Relaxed point defects in SnHf2O5 (C2/c)

Each is one defect in a periodic cell, named by the atoms that it adds and removes. Nearby atoms may have rearranged, and its site needn't be the most stable one. Unless it was free, the lattice is the bulk crystal's, which may come from another functional.

N in place of one O atom (Hf32NO79Sn16, charge +1), loosely relaxed in r2SCAN+rVV10:
128
Lattice="2.8128 0 -10.1936 1.4064 10.408 -5.0968 15.7273 -2.602 -0.0938" pbc="T T T"
O 17.329 7.852 -14.681
Hf 7.76 9.308 -14.261
Hf 15.713 6.707 -13.855
O 9.422 8.225 -13.813
Sn 17.857 3.977 -13.209
O 6.506 7.799 -13.206
O 14.434 8.173 -13.231
O 11.167 5.227 -12.933
O 11.602 7.746 -12.657
O 16.277 5.18 -12.378
Sn 4.862 8.975 -12.358
O 8.309 4.787 -12.306
O 16.606 7.76 -12.14
O 16.602 2.53 -12.037
Hf 9.966 3.696 -11.851
Hf 9.955 8.881 -11.857
O 13.377 4.815 -11.81
Hf 7.056 6.304 -11.707
O 8.699 2.196 -11.274
Hf 14.988 3.707 -11.274
O 8.717 7.396 -11.256
Hf 12.108 1.102 -11.17
Hf 12.091 6.276 -11.195
O 5.436 5.177 -10.876
O 5.784 2.611 -10.659
Sn 17.225 6.375 -10.65
O 13.729 7.377 -10.693
O 5.806 7.821 -10.656
O 13.661 2.307 -10.551
Sn 17.252 1.192 -10.515
O 10.466 -0.024 -10.397
O 10.442 5.187 -10.387
O 10.881 2.656 -10.114
O 10.922 7.852 -10.104
O 15.58 -0.016 -9.779
O 7.595 0.423 -9.77
Sn 4.14 1.426 -9.818
O 15.575 5.192 -9.825
O 7.598 5.642 -9.752
Sn 4.147 6.64 -9.819
O 15.907 7.825 -9.598
O 15.884 2.618 -9.531
O 12.729 0.267 -9.305
Hf 9.224 1.537 -9.326
Hf 9.256 6.736 -9.301
Hf 6.332 4.118 -9.166
O 12.691 5.515 -9.241
Hf 6.356 9.319 -9.164
Hf 14.293 6.701 -8.774
Hf 11.403 -1.116 -8.655
Hf 14.296 1.454 -8.702
O 7.97 3.031 -8.726
O 8.021 8.238 -8.711
Hf 11.333 4.13 -8.61
O 4.736 0.033 -8.326
O 4.711 5.247 -8.319
O 13.056 8.244 -8.174
Sn 16.531 -1.193 -8.069
O 5.072 2.6 -8.111
Sn 16.553 4.015 -8.094
O 5.093 7.81 -8.115
O 9.75 0.046 -7.861
N 12.766 2.717 -7.904
O 9.733 5.263 -7.822
O 10.097 2.574 -7.582
O 10.236 7.802 -7.562
Sn 3.435 3.782 -7.253
O 14.882 5.211 -7.291
Sn 3.444 8.991 -7.272
O 6.908 -0.415 -7.215
O 14.87 -0.004 -7.199
O 6.873 4.789 -7.211
O 15.224 2.615 -7.002
O 15.2 7.767 -7.044
Hf 8.554 8.907 -6.761
O 11.914 -0.455 -6.701
Hf 8.518 3.708 -6.748
O 11.961 4.861 -6.682
Hf 5.654 1.105 -6.613
Hf 5.643 6.323 -6.61
O 12.481 2.186 -6.525
Hf 13.569 -1.524 -6.206
Hf 10.646 1.074 -6.217
O 7.316 2.189 -6.155
Hf 13.668 3.861 -6.218
O 7.319 7.391 -6.168
Hf 10.68 6.32 -6.084
O 4.037 -0.025 -5.78
O 4.037 5.173 -5.766
O 4.41 2.61 -5.553
O 12.321 7.448 -5.595
O 4.391 7.817 -5.562
Sn 15.723 1.188 -5.508
Sn 15.874 6.463 -5.516
O 9.06 -0.038 -5.31
O 9.05 5.166 -5.279
O 9.551 2.633 -5.032
O 9.501 7.841 -5.012
O 14.087 -0.016 -4.66
O 6.21 0.427 -4.662
Sn 2.742 1.447 -4.727
O 14.234 5.259 -4.718
O 6.196 5.631 -4.66
Sn 2.742 6.628 -4.716
O 14.159 2.636 -4.508
O 11.305 0.496 -4.279
Hf 7.864 1.52 -4.205
O 11.283 5.577 -4.157
Hf 7.848 6.706 -4.202
Hf 4.95 4.107 -4.058
Hf 10.019 -1.048 -3.581
O 6.62 3.024 -3.617
Hf 12.907 1.365 -3.456
Hf 10.012 4.099 -3.544
O 3.328 0.047 -3.24
O 3.321 5.235 -3.222
Sn 15.157 -1.24 -2.999
O 3.677 2.605 -3.014
O 11.638 2.947 -3.046
O 8.379 0.041 -2.746
O 8.812 2.561 -2.463
Sn 2.019 3.778 -2.167
O 5.496 -0.412 -2.119
O 13.55 -0.026 -2.081
O 10.673 -0.247 -1.697
Hf 4.232 1.108 -1.526
Hf 12.195 -1.494 -1.103
O 2.623 -0.029 -0.683

N in place of one O atom (Hf72NO179Sn36, charge -1), relaxed in r2SCAN+rVV10:
288
Lattice="0 -15.612 0 -4.2192 0 15.2904 -14.3209 -7.806 -5.003" pbc="T T T"
O -12.386 -18.178 -3.133
O -12.386 -12.973 -3.137
O -12.387 -7.766 -3.132
O -12.032 -20.817 -2.913
O -12.033 -15.616 -2.916
O -12.039 -10.41 -2.919
O -6.927 -15.654 -2.363
O -6.93 -10.451 -2.367
O -6.928 -5.246 -2.367
Sn -13.688 -19.638 -2.082
Sn -13.686 -14.433 -2.083
Sn -13.697 -9.224 -2.083
O -10.232 -18.64 -2.013
O -10.233 -13.435 -2.014
O -10.233 -8.232 -2.012
Hf -8.571 -19.724 -1.558
Hf -8.574 -14.521 -1.558
Hf -8.573 -9.313 -1.558
O -5.204 -13.427 -1.484
O -5.208 -8.234 -1.485
O -5.202 -3.032 -1.475
Hf -11.476 -17.11 -1.42
Hf -11.476 -11.903 -1.421
Hf -11.475 -6.7 -1.419
Hf -3.48 -4.056 -1.055
O -9.818 -16.03 -0.973
Hf -3.537 -14.51 -1.027
O -9.815 -10.826 -0.974
Hf -3.542 -9.306 -1.038
O -9.815 -5.621 -0.971
Hf -6.437 -17.129 -0.899
Hf -6.442 -11.921 -0.902
Hf -6.424 -6.705 -0.898
O -13.091 -18.248 -0.587
O -13.089 -13.044 -0.588
O -13.088 -7.836 -0.583
O -12.736 -20.808 -0.367
O -4.795 -16.037 -0.44
O -12.735 -15.606 -0.368
Sn -1.329 -11.83 -0.384
O -4.786 -10.838 -0.443
O -12.728 -10.402 -0.364
Sn -1.333 -6.648 -0.378
O -4.772 -5.637 -0.445
Sn -1.317 -1.456 -0.427
O -8.099 -18.253 -0.09
O -8.094 -13.046 -0.093
O -8.09 -7.843 -0.091
O -7.634 -15.566 0.184
O -7.63 -10.363 0.182
O -7.629 -5.159 0.183
Sn -14.391 -21.99 0.47
O -10.937 -17.784 0.536
Sn -14.391 -16.785 0.468
O -2.979 -13.002 0.464
O -10.934 -12.58 0.535
Sn -14.388 -11.579 0.466
O -2.989 -7.817 0.461
O -10.932 -7.378 0.536
O -3.014 -2.616 0.531
O -2.663 -15.563 0.683
O -2.629 -10.369 0.677
O -2.605 -5.168 0.67
Hf -9.278 -16.7 0.991
Hf -9.277 -11.495 0.99
Hf -9.276 -6.293 0.989
Hf -12.179 -19.315 1.128
O -5.92 -17.782 1.073
Hf -12.177 -14.111 1.126
O -5.908 -12.585 1.066
Hf -12.178 -8.906 1.127
O -5.906 -7.381 1.069
Hf -4.243 -16.715 1.518
Hf -4.242 -11.51 1.511
Hf -4.24 -6.293 1.493
O -10.519 -20.394 1.576
O -10.518 -15.189 1.575
Hf -7.145 -14.097 1.649
O -10.517 -9.985 1.575
Hf -7.144 -8.892 1.645
Hf -7.146 -3.689 1.647
O -13.795 -18.177 1.961
O -13.791 -12.972 1.959
O -13.792 -7.768 1.964
O -5.492 -15.174 2.11
O -5.487 -9.976 2.102
O -5.489 -4.769 2.102
O -13.439 -20.818 2.18
O -13.436 -15.617 2.178
Sn -2.037 -14.193 2.164
O -13.436 -10.411 2.179
Sn -2.034 -8.979 2.169
Sn -2.039 -3.769 2.17
O -8.799 -18.172 2.457
O -8.797 -12.966 2.456
O -8.796 -7.764 2.455
O -8.333 -15.651 2.731
O -8.332 -10.447 2.73
O -8.334 -5.244 2.732
Sn -15.095 -19.64 3.019
Sn -15.09 -14.435 3.017
O -3.687 -13.002 3.011
Sn -15.094 -9.233 3.021
O -3.686 -7.801 3.007
O -3.693 -2.589 3.041
O -11.639 -18.641 3.083
O -11.636 -13.436 3.081
O -11.637 -8.231 3.084
O -3.333 -15.645 3.236
O -3.332 -10.443 3.226
O -3.336 -5.239 3.22
Hf -9.982 -19.725 3.539
Hf -9.981 -14.52 3.54
Hf -9.98 -9.316 3.538
O -6.613 -13.427 3.615
O -6.611 -8.229 3.613
O -6.616 -3.026 3.617
Hf -12.881 -17.11 3.676
Hf -12.88 -11.905 3.676
Hf -12.882 -6.701 3.677
O -11.221 -16.032 4.123
Hf -4.95 -14.507 4.059
O -11.218 -10.828 4.122
Hf -4.947 -9.303 4.057
O -11.223 -5.622 4.124
Hf -4.947 -4.099 4.058
Hf -7.85 -17.122 4.197
Hf -7.849 -11.916 4.195
Hf -7.848 -6.715 4.195
O -14.496 -18.249 4.509
O -14.488 -13.049 4.507
O -14.498 -7.839 4.511
O -6.192 -16.04 4.649
O -6.191 -10.834 4.65
O -6.192 -5.635 4.649
O -14.14 -20.808 4.727
O -14.139 -15.608 4.727
Sn -2.736 -11.836 4.718
O -14.132 -10.399 4.727
Sn -2.738 -6.631 4.71
Sn -2.736 -1.427 4.727
O -9.501 -18.254 5.003
O -9.499 -13.048 5.003
O -9.5 -7.845 5.004
O -9.036 -15.568 5.279
O -9.035 -10.364 5.278
O -9.037 -5.164 5.277
Sn -15.799 -21.988 5.565
O -12.342 -17.784 5.632
Sn -15.795 -16.784 5.566
O -4.392 -13.01 5.555
O -12.339 -12.58 5.631
Sn -15.802 -11.584 5.561
O -4.392 -7.811 5.553
O -12.343 -7.376 5.632
O -4.395 -2.606 5.558
O -4.04 -15.572 5.776
O -4.035 -10.37 5.773
O -4.037 -5.17 5.769
Hf -10.682 -16.701 6.091
Hf -10.684 -11.495 6.087
Hf -10.687 -6.291 6.088
Hf -13.585 -19.314 6.226
O -7.317 -17.788 6.162
Hf -13.583 -14.112 6.224
O -7.315 -12.581 6.161
Hf -13.589 -8.906 6.226
O -7.315 -7.384 6.159
Hf -5.652 -16.714 6.609
Hf -5.65 -11.508 6.607
Hf -5.653 -6.305 6.605
O -11.926 -20.394 6.672
O -11.924 -15.191 6.672
Hf -8.549 -14.098 6.746
O -11.927 -9.986 6.671
Hf -8.553 -8.894 6.744
Hf -8.553 -3.691 6.745
O -15.198 -18.173 7.057
O -15.199 -12.973 7.055
O -15.201 -7.764 7.059
O -6.892 -15.177 7.196
O -6.894 -9.976 7.197
O -6.895 -4.776 7.19
O -14.848 -20.816 7.275
O -14.841 -15.616 7.274
Sn -3.443 -14.183 7.269
O -14.854 -10.408 7.275
Sn -3.439 -8.976 7.264
Sn -3.435 -3.776 7.26
O -10.204 -7.765 7.55
O -10.205 -18.172 7.551
O -10.203 -12.966 7.551
O -9.738 -15.649 7.827
O -9.74 -10.446 7.826
O -9.742 -5.244 7.825
Sn -16.502 -19.633 8.115
Sn -16.503 -14.431 8.112
O -5.091 -12.999 8.103
Sn -16.508 -9.228 8.116
O -5.095 -7.799 8.101
O -5.084 -2.601 8.081
O -13.046 -18.641 8.181
O -13.046 -13.437 8.179
O -13.048 -8.232 8.181
O -4.742 -15.644 8.323
O -4.738 -10.439 8.321
O -4.738 -5.237 8.317
Hf -11.385 -19.721 8.64
Hf -11.385 -14.521 8.638
Hf -11.39 -9.316 8.636
O -8.016 -13.428 8.707
O -8.018 -8.228 8.706
O -8.023 -3.028 8.705
Hf -14.288 -17.108 8.775
Hf -14.291 -11.906 8.771
Hf -14.291 -6.698 8.775
O -12.627 -16.031 9.221
Hf -6.358 -14.517 9.166
O -12.631 -10.827 9.219
Hf -6.353 -9.301 9.154
O -12.63 -5.621 9.221
Hf -6.353 -4.096 9.156
Hf -9.241 -17.118 9.304
Hf -9.254 -11.919 9.292
Hf -9.256 -6.714 9.294
O -15.9 -18.249 9.609
O -15.899 -13.048 9.607
O -15.903 -7.84 9.609
O -7.591 -16.037 9.738
O -7.599 -10.83 9.743
O -7.604 -5.633 9.74
O -15.549 -20.809 9.823
O -15.545 -15.609 9.828
Sn -4.146 -11.835 9.814
O -15.552 -10.403 9.823
Sn -4.15 -6.613 9.824
Sn -4.147 -1.426 9.814
O -10.904 -18.254 10.104
O -10.905 -13.048 10.099
O -10.911 -7.847 10.099
O -10.441 -15.569 10.378
O -10.444 -10.367 10.374
O -10.442 -5.163 10.376
O -5.804 -13.009 10.648
O -5.793 -7.812 10.65
O -5.796 -2.587 10.588
Sn -17.211 -21.994 10.663
O -13.746 -17.787 10.729
Sn -17.202 -16.79 10.663
O -13.748 -12.583 10.727
Sn -17.208 -11.585 10.658
O -13.749 -7.377 10.728
O -5.427 -15.573 10.884
O -5.443 -10.371 10.869
O -5.464 -5.161 10.863
Hf -12.086 -16.705 11.187
Hf -12.091 -11.5 11.184
Hf -12.089 -6.292 11.186
Hf -14.991 -19.317 11.321
O -8.712 -17.787 11.261
Hf -14.99 -14.114 11.321
O -8.718 -12.59 11.253
Hf -14.994 -8.907 11.323
O -8.723 -7.39 11.253
Hf -7.018 -16.741 11.748
Hf -7.058 -11.508 11.704
Hf -7.057 -6.309 11.705
O -13.334 -20.396 11.769
O -13.331 -15.193 11.77
Hf -9.944 -14.108 11.848
O -13.334 -9.988 11.768
Hf -9.961 -8.895 11.841
Hf -9.942 -3.69 11.849
O -8.296 -15.195 12.313
O -8.308 -9.987 12.298
O -8.296 -4.779 12.291
Sn -4.847 -14.166 12.368
Sn -4.847 -8.985 12.366
Sn -4.847 -3.772 12.399
O -11.608 -12.972 12.649
O -11.61 -7.766 12.648
O -11.608 -18.175 12.652
O -6.509 -12.974 13.204
O -6.508 -7.835 13.192
N -6.411 -2.589 13.239
O -6.112 -15.559 13.439
O -6.144 -10.44 13.419
O -6.146 -5.314 13.414
